Relaxed structures: amorphous Si25Te50Se25

A learned potential made each cell by melting and quenching, and DFT then relaxed it at 0 K.

A cell of the glass, with its volume free (25 Se, 25 Si and 50 Te atoms), relaxed in r2SCAN+rVV10:
100
Lattice="15.0625 0 0 0 15.0625 0 0 0 15.0625" pbc="T T T"
Se 9.296 14.609 0.013
Te 8.347 3.573 0.093
Si 13.402 5.493 0.098
Te 7.108 8.985 0.106
Te 1.412 1.262 0.26
Te 4.137 3.521 0.412
Si 3.511 7.351 1.019
Te 13.824 10.535 1.001
Se 2.414 5.391 1.334
Se 2.166 12.304 1.255
Te 12.025 3.943 1.547
Si 1.267 10.187 1.541
Se 14.26 6.827 1.724
Te 10.677 8.003 2.048
Si 8.931 14.516 2.252
Si 7.956 3.117 2.587
Si 12.291 6.131 2.722
Te 6.596 13.744 2.836
Te 2.254 0.742 2.944
Se 4.218 8.524 2.884
Se 10.514 12.996 2.918
Te 5.584 2.459 3.099
Si 1.645 13.424 3.188
Te 9.667 1.48 3.519
Se 7.956 10.388 3.527
Si 2.197 9.277 3.596
Se 14.461 13.161 3.734
Si 8.996 8.4 3.873
Te 7.031 6.865 4.046
Te 8.831 4.809 4.239
Se 13.234 9.425 4.268
Si 9.218 12.024 4.555
Se 1.221 7.527 4.741
Se 3.264 12.816 4.714
Te 13.971 2.038 4.965
Se 12.495 5.732 4.964
Te 4.67 4.501 5.142
Si 2.732 10.723 5.371
Te 7.453 13.559 5.464
Si 14.232 14.681 5.465
Si 12.296 7.89 5.657
Si 14.879 9.001 5.817
Te 4.102 0.53 6.283
Te 9.924 8.533 6.267
Te 11.744 14.325 6.301
Te 10.857 11.458 6.398
Te 0.888 3.198 6.691
Se 0.827 10.828 6.653
Te 4.716 10.031 6.79
Si 4.924 2.795 6.987
Se 0.612 14.198 7.159
Si 1.882 1.031 7.455
Se 7.05 2.126 7.532
Te 4.351 6.328 7.509
Se 13.601 8.118 7.512
Te 1.686 6.935 7.952
Te 8.003 5.941 8.082
Te 10.234 2.498 8.574
Te 3.456 3.721 8.847
Te 3.949 11.867 8.789
Si 12.218 14.204 8.858
Si 7.983 3.613 9.029
Te 5.657 13.951 9.196
Te 13.662 12.165 9.278
Te 13.537 1.038 9.85
Se 10.241 13.484 9.807
Te 2.247 1.262 9.93
Se 11.022 9.61 10.116
Se 13.164 4.868 10.197
Se 7.325 9.331 10.185
Si 7.444 7.034 10.327
Si 11.911 2.92 10.376
Te 1.534 6.333 10.625
Si 11.568 11.763 10.571
Te 1.387 10.293 10.802
Te 5.417 5.91 11.135
Te 7.103 3.546 11.411
Te 3.292 8.344 11.467
Si 9.228 9.093 11.452
Se 9.218 6.84 11.79
Te 6.699 13.262 11.781
Te 8.579 0.926 11.907
Te 14.358 9.126 12.144
Te 4.401 0.694 12.309
Te 4.7 11.295 12.369
Si 12.837 4.814 12.454
Se 11.304 3.102 12.569
Te 3.022 3.124 12.774
Te 0.552 12.983 12.899
Te 11.712 12.22 13.106
Se 12.084 6.639 13.632
Si 14.075 11.141 13.622
Se 14.752 4.415 13.677
Te 9.429 10.324 13.677
Si 7.901 1.212 14.307
Te 14.301 14.909 14.511
Te 5.476 0.628 14.916
Te 5.604 6.542 14.934
Se 2.072 8.801 14.95
Te 5.411 11.161 14.995

A cell of the glass, with its volume free (25 Se, 25 Si and 50 Te atoms), relaxed in r2SCAN+rVV10:
100
Lattice="15.0794 0 0 0 15.0794 0 0 0 15.0794" pbc="T T T"
Si 13.011 0.302 0.102
Se 12.385 2.489 0.184
Se 3.33 0.188 0.306
Te 8.402 6.139 0.291
Se 11.273 13.909 0.306
Te 1.448 5.887 0.446
Te 12.643 6.127 0.518
Te 7.39 14.864 0.569
Se 11.296 10.018 0.951
Se 14.875 14.971 1.309
Te 4.856 3.896 1.487
Si 5.073 14.559 1.63
Si 9.208 10.586 1.685
Si 6.399 5.85 1.785
Se 4.9 7.596 1.758
Si 3.401 5.881 2.028
Si 14.64 6.475 2.008
Te 5.043 12.07 2.002
Te 1.908 10.018 2.328
Te 8.666 2.109 2.556
Si 9.395 5.845 2.627
Si 11.144 13.617 2.564
Te 14.547 8.939 2.661
Se 1.808 2.435 2.819
Se 10.574 3.911 2.779
Se 9.186 12.506 2.948
Se 7.873 9.313 3.06
Si 14.59 14.323 3.481
Te 13.046 12.328 3.633
Se 7.454 5.662 3.826
Te 11.08 7.39 3.755
Se 1.71 13.732 3.793
Te 10.958 0.687 3.868
Te 14.135 4.889 3.939
Te 5.071 0.396 3.982
Si 2.58 0.75 4.189
Se 2.8 5.958 4.223
Si 1.433 4.116 4.347
Si 9.301 8.812 4.79
Te 3.094 9.911 4.957
Te 13.895 0.993 5.231
Te 8.216 1.943 5.721
Se 10.221 10.551 5.995
Te 1.089 8.644 6.255
Si 2.188 1.347 6.428
Te 10.403 4.61 6.38
Se 8.131 7.802 6.489
Se 1.784 3.591 6.563
Te 6.367 3.84 6.627
Te 6.309 10.941 6.769
Te 14.365 10.695 6.994
Te 0.337 14.937 7.27
Si 8.531 9.884 7.391
Se 3.982 0.674 7.694
Te 11.387 6.702 7.919
Te 10.237 0.979 7.984
Te 13.657 3.142 8.202
Te 4.926 6.811 8.199
Te 14.035 5.9 8.303
Si 5.268 2.443 8.426
Si 11.152 3.293 8.364
Te 7.156 14.065 8.351
Te 3.015 12.409 8.518
Te 11.845 12.556 8.486
Si 5.536 12.204 8.81
Te 7.174 5.821 9.438
Si 14.677 10.271 9.446
Se 3.082 5.631 9.576
Se 8.911 9.948 9.648
Te 1.577 8.723 9.671
Te 6.76 1.169 10.041
Si 3.981 3.597 10.033
Si 11.024 10.838 10.132
Te 11.556 14.899 10.199
Se 10.586 4.434 10.313
Te 12.704 8.925 10.307
Te 1.972 2.126 10.359
Se 14.865 12.154 10.748
Te 5.544 10.894 10.983
Si 3.34 12.152 11.005
Te 10.443 2.313 11.834
Te 7.291 7.253 11.767
Se 3.518 14.269 11.884
Te 13.992 4.366 12.058
Si 1.444 11.339 12.144
Te 5.307 3.456 12.256
Te 10.792 11.935 12.396
Te 1.436 8.864 12.493
Te 1.38 3.435 12.746
Te 13.865 0.136 12.821
Si 12.74 2.396 12.992
Se 10.527 7.937 13.017
Te 5.174 6.032 13.118
Te 13.081 7.99 13.487
Si 10.245 9.998 13.976
Si 3.204 13.45 13.983
Se 1.137 12.436 14.147
Te 5.075 11.804 14.32
Se 8.125 10.486 14.749
Te 7.803 2.444 14.902

A cell of the glass, with its volume free (25 Se, 25 Si and 50 Te atoms), relaxed in r2SCAN+rVV10:
100
Lattice="15.0948 0 0 0 15.0948 0 0 0 15.0948" pbc="T T T"
Te 10.917 1.332 0.052
Se 3.564 4.988 0.167
Te 5.421 11.654 0.329
Te 11.805 9.835 0.682
Si 8.876 7.764 1.063
Te 1.183 2.063 1.195
Te 11.214 6.886 1.187
Te 3.703 13.702 1.162
Se 7.361 6.009 1.27
Se 9.514 12.961 1.745
Se 5.294 2.416 1.788
Te 10.132 4.151 1.867
Si 10.087 0.071 2.117
Si 6.62 0.577 2.108
Te 12.571 2.962 2.289
Se 4.439 7.622 2.391
Se 14.342 11.969 2.598
Se 2.664 10.549 2.678
Se 8.076 9.125 2.76
Si 12.785 10.284 2.881
Si 6.627 7.368 2.956
Se 8.481 1.262 3.235
Te 5.372 13.889 3.38
Se 13.986 4.767 3.545
Se 13.75 8.337 3.664
Si 10.376 12.812 3.89
Te 11.87 14.849 3.88
Si 3.561 8.952 4.027
Si 0.902 11.197 3.965
Se 11.209 10.787 4.505
Se 6.804 6.29 4.978
Si 0.214 9.257 5.061
Te 10.698 6.516 5.22
Se 1.978 7.785 5.23
Si 12.756 5.049 5.395
Te 5.347 10.077 5.422
Te 8.329 13.048 5.432
Te 2.585 1.742 5.567
Te 1.624 12.981 5.572
Te 11.645 2.959 6.256
Si 6.615 8.085 6.378
Te -0.001 1.834 6.544
Se 14.289 5.988 6.854
Te 9.055 0.141 7.006
Te 6.039 2.835 7.015
Te 8.888 9.005 7.01
Te 12.796 13.527 7.054
Si 14.989 12.349 7.288
Te 14.576 9.83 7.422
Te 10.037 4.902 7.467
Si 3.599 2.612 7.689
Si 0.146 4.094 7.689
Te 5.065 13.822 7.673
Si 6.742 0.591 7.983
Te 2.517 4.876 8.087
Se 7.803 11.057 8.162
Te 5.426 7.059 8.382
Te 12.165 11.764 9.245
Te 12.137 7.345 9.425
Te 1.21 12.916 9.369
Se 3.075 1.593 9.676
Se 4.315 10.541 9.677
Te 9.759 2.438 9.769
Te 14.099 3.405 9.919
Si 6.596 10.237 9.907
Si 4.616 14.986 9.868
Te 12.039 0.82 10.132
Se 6.707 0.728 10.29
Te 7.184 7.84 10.348
Te 10.25 13.667 10.265
Si 12.482 5.221 10.73
Te 0.886 8.46 10.811
Te 14.323 13.783 11.152
Si 13.545 8.193 11.369
Se 6.996 11.698 11.632
Si 4.706 11.782 11.563
Se 3.775 13.859 11.671
Te 10.454 4.199 11.768
Se 2.247 4.949 12.002
Te 6.065 4.913 12.102
Te 9.963 8.595 12.097
Te 12.302 10.28 12.171
Te 0.484 0.858 12.384
Te 13.203 6.206 12.939
Te 10.012 12.991 12.971
Si 3.995 4.083 13.194
Te 4.258 8.34 13.184
Si 1.782 8.737 13.186
Se 4.06 1.789 13.35
Si 3.987 10.815 13.557
Te 7.675 3.34 13.702
Te 1.507 11.138 13.917
Te 12.243 14.098 14.129
Si 1.59 5.383 14.18
Te 8.299 9.262 14.165
Si 5.883 1.913 14.721
Se 0.784 7.463 14.792
Te 14.749 3.95 14.954
Te 0.353 14.893 14.973
Se 7.059 15.08 15.026

A cell of the glass, with its volume free (25 Se, 25 Si and 50 Te atoms), relaxed in r2SCAN+rVV10:
100
Lattice="15.1392 0 0 0 15.1392 0 0 0 15.1392" pbc="T T T"
Si 3.469 12.513 0.027
Te 11.187 7.715 0.086
Te 14.101 1.414 0.78
Se 8.035 12.556 0.77
Si 9.325 9.231 0.87
Se 7.319 8.159 1.017
Si 2.584 9.379 1.025
Si 1.489 6.686 1.073
Se 3.688 7.346 1.24
Si 12.162 2.841 1.427
Te 8.908 4.645 1.562
Se 12.922 4.956 1.794
Se 15.135 11.886 1.854
Si 10.892 6.04 2.016
Si 10.304 0.244 2.254
Te 7.785 0.587 2.388
Te 0.688 2.907 2.487
Te 3.749 12.687 2.553
Te 2.449 0.707 2.737
Te 14.435 9.067 2.687
Si 1.839 10.937 2.726
Si 9.207 12.191 2.71
Te 5.975 4.162 2.872
Se 10.045 10.052 2.864
Se 11.17 13.381 2.939
Se 11.35 1.922 3.396
Te 0.582 6.532 3.407
Si 7.249 2.344 4.16
Te 10.924 7.106 4.345
Se 14.73 14.318 4.52
Te 7.688 12.808 4.615
Te 4.039 4.562 4.817
Te 7.319 7.276 4.925
Te 4.495 7.301 5.019
Si 1.459 0.406 5.059
Te 14.138 9.935 5.286
Te 1.722 10.497 5.258
Te 5.327 1.266 5.477
Te 9.158 3.236 5.545
Te 12.611 5.22 5.483
Te 5.107 10.623 5.951
Te 0.846 2.7 6.085
Te 9.136 11.059 6.232
Si 7.263 9.362 6.393
Te 2.953 14.241 6.623
Si 14.018 14.275 6.663
Se 12.794 1.031 7.152
Te 7.274 4.378 7.226
Te 12.266 12.604 7.344
Te 6.088 2.046 8.027
Si 12.094 5.465 7.96
Se 9.191 14.993 8.105
Te 11.439 9.389 8.201
Si 4.776 9.539 8.224
Te 0.756 13.565 8.164
Si 11.447 14.769 8.356
Te 1.894 2.647 8.647
Se 6.903 8.798 8.61
Te 10.193 6.928 8.65
Se 3.297 7.836 8.661
Te 14.447 5.789 8.794
Se 0.188 9.735 8.772
Se 11.493 3.523 9.033
Se 3.871 11.167 9.564
Si 2.253 9.553 9.748
Si 13.501 3.885 10.163
Te 10.049 10.725 10.169
Si 9.334 0.301 10.347
Te 15.044 1.893 10.37
Se 11.596 0.036 10.63
Se 8.414 2.366 10.818
Si 14.727 9.956 10.964
Se 4.823 0.994 11.147
Te 6.917 5.87 11.153
Se 13.821 12.046 11.254
Te 1.979 13.652 11.734
Se 13.012 8.687 11.788
Si 11.997 10.744 11.767
Se 1.595 9.461 11.94
Te 8.032 14.058 11.985
Si 6.901 1.2 12.119
Te 12.881 4.747 12.459
Te 0.183 6.01 12.468
Te 7.404 10.32 12.807
Si 3.718 15.024 12.827
Te 9.101 6.463 12.902
Te 5.185 6.811 13.141
Si 7.294 7.974 13.866
Te 11.402 11.792 13.979
Te 4.218 3.621 14.129
Se 5.123 13.7 14.109
Te 2.493 1.422 14.377
Te 6.67 2.31 14.353
Te 1.093 13.012 14.376
Si 9.063 11.009 14.547
Te 10.39 2.925 14.737
Te 1.108 4.668 14.723
Se 4.01 10.349 14.677
Te 10.801 0.128 14.899
Se 0.648 8.555 15.129

A cell of the glass, with its volume free (25 Se, 25 Si and 50 Te atoms), relaxed in r2SCAN+rVV10:
100
Lattice="15.196 0 0 0 15.196 0 0 0 15.196" pbc="T T T"
Te 0.728 2.668 0.008
Te 2.361 14.385 0.095
Te 6.484 15 0.227
Te 3.753 12.13 0.343
Te 11.084 10.8 0.845
Si 13.443 11.613 0.776
Si 12.53 4.584 0.926
Te 8.795 3.764 1.056
Se 12.556 2.355 1.351
Se 4.191 8.406 1.455
Te 0.977 6.346 1.688
Si 6.165 7.395 2.014
Si 1.51 3.889 2.063
Te 3.968 3.507 2.168
Te 11.948 8.064 2.165
Si 10.458 2.284 2.282
Se 7.734 8.997 2.382
Te 5.202 14.067 2.542
Te 10.305 14.954 2.488
Se 12.546 5.543 2.962
Si 13.749 11.553 3.118
Te 14.032 9.05 3.655
Te 8.474 11.955 3.795
Se 0.418 3.268 4.014
Si 3.991 5.095 4.107
Te 6.357 5.956 4.073
Te 2.245 6.899 4.135
Te 4.441 10.957 4.064
Si 6.851 10.094 4.231
Se 11.93 12.284 4.296
Te 0.372 12.839 4.331
Te 6.627 0.431 4.51
Te 10.175 2.915 4.695
Si 10.831 0.487 4.868
Te 2.699 0.386 5.32
Se 13.05 0.556 5.437
Si 7.882 13.679 5.522
Si 1.933 2.77 5.647
Si 13.424 13.484 5.565
Se 3.768 4.071 6.149
Se 7.124 8.81 6.092
Te 2.937 9.81 6.057
Se 9.816 14.454 6.504
Te 4.666 0.524 7.217
Se 12.578 4.584 7.165
Se 0.717 6.085 7.323
Se 10.31 10.507 7.281
Se 0.551 2.41 7.45
Si 8.021 10.429 7.428
Te 6.672 12.56 7.43
Te 2.571 12.171 7.493
Te 13.267 12.637 7.919
Si 14.662 4.341 8.053
Se 6.749 3.834 8.539
Te 14.857 9.38 8.59
Te 0.254 14.219 8.607
Se 10.23 2.331 8.672
Si 11.204 4.407 8.991
Te 9.514 6.243 8.997
Si 0.913 7.304 9.242
Te 3.373 7.87 9.347
Te 2.95 0.692 9.525
Se 7.756 9.538 9.509
Si 10.026 9.93 9.494
Se 7.286 0.419 9.6
Si 8.212 2.505 9.696
Te 13.693 0.711 10.112
Te 3.238 11.438 10.107
Se 10.502 13.744 10.115
Si 14.457 4.329 10.397
Te 11.286 7.952 10.397
Si 6.141 4.522 10.648
Te 0.074 10.86 10.862
Se 3.903 4.168 10.953
Se 12.257 4.377 11.031
Si 10.601 11.619 10.999
Si 8.552 14.447 11.117
Se 0.263 6.26 11.189
Si 4.039 6.44 11.306
Se 6.312 6.715 11.271
Te 3.755 13.959 11.313
Te 0.235 2.292 11.535
Se 7.182 12.71 11.691
Te 7.967 3.442 12.024
Te 12.652 10.705 12.142
Si 8.996 11.739 12.7
Te 5.685 9.736 13.096
Te 9.03 0.566 13.218
Te 0.564 13.789 13.184
Te 2.884 6.952 13.492
Te 8.415 9.465 13.599
Te 4.362 1.159 14.362
Te 14.51 5.056 14.543
Te 9.904 13.325 14.468
Te 10.574 5.124 14.629
Si 4.948 7.842 14.576
Te 13.085 8.024 14.595
Te 13.661 13.952 14.994
Te 15.093 9.814 15.078
Se 6.665 6.435 15.17

A cell of the glass, with its volume free (25 Se, 25 Si and 50 Te atoms), relaxed in r2SCAN+rVV10:
100
Lattice="15.0764 0 0 0 15.0764 0 0 0 15.0764" pbc="T T T"
Si 11.65 2.546 0.084
Te 4.899 3.282 0.382
Se 0.256 6.785 0.484
Te 10.136 6.958 0.782
Te 6.926 0.557 0.89
Si 13.772 2.226 1.003
Te 3.149 9.699 1.045
Te 8.966 13.76 1.194
Te 3.04 13.748 1.53
Se 13.997 15.07 1.459
Si 0.888 8.669 1.615
Se 14.366 10.305 1.661
Se 10.21 2.802 1.83
Te 3.096 4.827 1.942
Te 6.184 7.103 2.119
Te 7.097 12.072 2.384
Te 8.609 8.273 2.703
Se 13.809 3.512 2.888
Te 7.064 4.015 2.95
Se 12.455 7.516 3.342
Te 10.855 11.193 3.469
Te 1.74 12.257 3.528
Si 11.715 2.894 3.568
Te 7.095 1.306 3.733
Si 4.686 4.224 3.805
Te 1.539 7.673 3.833
Si 8.487 11.561 4.406
Te 11.478 0.592 4.559
Si 14.261 7.6 4.747
Si 11.863 9.256 4.731
Te 4.115 1.948 4.75
Te 4.705 10.703 4.848
Se 11.049 4.577 4.955
Te 1.519 3.089 5.246
Te 4.868 13.489 5.2
Te 0.61 14.019 5.211
Te 4.635 6.167 5.467
Te 7.216 9.693 5.601
Se 13.936 9.704 5.594
Se 13.968 5.839 6.162
Te 8.822 13.335 6.177
Se 10.354 8.49 6.293
Se 8.181 3.262 6.803
Si 10.477 3.396 6.838
Te 11.918 1.385 7.151
Si 6.501 13.286 7.154
Si 2.073 4.169 7.413
Te 2.429 14.089 7.391
Se 12.056 11.823 7.568
Te 4.564 4.556 7.692
Te 0.856 6.375 7.737
Si 11.131 9.769 8.04
Se 6.423 0.043 8.551
Se 7.763 6.671 8.65
Si 8.501 4.479 8.705
Te 5.706 11.494 8.704
Se 10.804 4.595 8.762
Te 0.117 14.591 8.981
Te 3.65 1.279 9.07
Te 12.984 8.599 9.284
Se 9.292 10.088 9.332
Te 1.326 2.729 9.392
Te 4.37 7.532 9.441
Si 13.245 11.108 9.413
Te 0.562 11.844 9.478
Se 9.425 13.891 10.006
Se 7.419 3.206 10.233
Te 2.018 8.81 10.217
Si 5.878 13.534 10.206
Si 10.001 11.797 10.702
Si 7.556 6.911 10.934
Te 6.065 8.917 11.261
Se 12.213 11.925 11.279
Te 3.652 14.145 11.289
Te 13.359 1.972 11.465
Si 7.761 13.711 11.618
Si 6.709 4.823 11.712
Te 4.184 4.956 11.766
Te 14.859 5.736 11.769
Se 9.433 7.464 12.114
Te 14.726 14.92 12.571
Te 8.547 11.569 12.744
Te 7.339 0.673 12.89
Te 2.444 8.584 12.934
Te 3.68 2.58 13.123
Si 13.899 3.83 13.12
Se 13.535 9.162 13.149
Te 4.613 12.154 13.302
Si 0.159 7.627 13.439
Se 0.816 12.034 13.568
Te 7.989 4.269 13.812
Se 11.862 4.482 13.942
Te 10.86 0.455 13.962
Si 8.399 6.741 14.063
Te 6.169 7.919 14.469
Si 13.099 14.439 14.5
Si 14.156 10.889 14.55
Se 0.303 3.114 14.718
Se 12.338 12.269 14.77
Si 2.708 11.929 14.904
